Relaxed point defects in BiIn3Te4 (I4/mmm)

Each is one defect in a periodic cell, named by the atoms that it adds and removes. Nearby atoms may have rearranged, and its site needn't be the most stable one. Unless it was free, the lattice is the bulk crystal's, which may come from another functional.

One In vacancy (Bi6In17Te24), relaxed in r2SCAN+rVV10:
47
Lattice="3.1483 -9.445 -6.2476 3.1483 9.445 -6.2476 12.5933 25.1867 0" pbc="T T T"
Bi 6.297 0.022 -12.464
Te 15.739 18.9 -12.477
In 9.439 12.585 -9.489
Te 6.296 -0.074 -9.351
In 9.418 6.269 -9.385
Te 6.294 6.377 -9.351
Te 9.43 9.469 -9.387
In 12.6 15.739 -9.366
Te 12.651 18.912 -9.359
Te 15.753 22.015 -9.379
In 15.758 25.208 -9.367
Te 12.545 12.574 -9.349
In 15.748 18.892 -9.267
In 6.298 0.026 -6.267
Te 6.29 3.143 -6.284
Bi 9.417 3.144 -6.273
Bi 3.164 3.152 -6.255
In 6.288 6.269 -6.268
Te 9.437 6.29 -6.253
Te 6.302 9.448 -6.26
Bi 9.447 9.453 -6.252
Te 9.446 12.596 -6.251
Bi 9.442 15.737 -6.252
Te 12.588 22.048 -6.263
Te 3.156 -6.298 -6.22
Bi 3.146 -3.169 -6.221
Te 3.146 0.003 -6.228
In 6.279 12.59 -6.232
In 12.579 12.592 -6.241
Te 12.599 15.742 -6.236
Te 9.442 18.892 -6.224
In 12.624 18.895 -6.222
In 12.591 25.198 -6.241
Te 15.734 31.478 -6.237
In 3.172 -0.043 -3.115
Te 3.147 3.157 -3.106
Te 6.268 6.25 -3.133
In 3.116 6.346 -3.12
In 6.278 9.46 -3.115
Te 6.344 12.589 -3.147
In 9.365 12.606 -3.131
Te 9.448 15.748 -3.107
In 9.524 18.881 -3.089
Te 12.544 18.877 -3.132
In 12.615 22.014 -3.137
Te 12.616 25.221 -3.132
Te 3.141 6.293 -0.023

One Te vacancy (Bi6In18Te23), relaxed in r2SCAN+rVV10:
47
Lattice="3.1483 -9.445 -6.2476 3.1483 9.445 -6.2476 12.5933 25.1867 0" pbc="T T T"
Te 6.309 0.006 -9.358
In 6.335 3.187 -9.38
In 9.424 6.291 -9.415
Te 9.45 9.461 -9.397
In 9.48 12.6 -9.407
Te 12.594 18.883 -9.377
Te 15.767 22.05 -9.386
In 15.737 25.153 -9.359
Te 6.304 6.302 -9.348
Te 12.631 12.592 -9.322
In 12.589 15.737 -9.348
In 15.742 18.924 -9.344
In 6.276 6.296 -6.361
Bi 3.157 -9.178 -6.261
Te 6.266 -3.135 -6.289
Te 3.157 -0.027 -6.257
In 6.275 -0.01 -6.276
Te 6.398 3.166 -6.301
Te 6.269 9.43 -6.276
Bi 9.443 9.449 -6.262
Te 9.442 12.582 -6.266
Bi 9.329 15.756 -6.281
Te 9.524 18.897 -6.257
Bi 3.185 -6.137 -6.238
Bi 3.164 3.058 -6.243
Te 3.161 6.225 -6.245
Te 9.426 6.309 -6.236
In 6.307 12.62 -6.247
Te 12.532 15.724 -6.238
In 12.656 18.893 -6.243
Bi 9.623 22.049 -6.21
Te 12.678 22.037 -6.197
In 12.629 25.171 -6.24
Te 12.619 28.353 -6.197
In 12.641 12.617 -6.131
In 3.163 -0.036 -3.171
Te 6.282 6.289 -3.182
In 6.299 9.442 -3.152
Te 3.183 3.136 -3.119
In 3.125 6.307 -3.148
Te 6.33 12.591 -3.142
In 9.498 12.608 -3.073
Te 9.449 15.751 -3.095
In 9.457 18.888 -3.108
Te 12.585 18.875 -3.14
In 12.64 22.047 -3.092
Te 12.596 25.189 -3.147
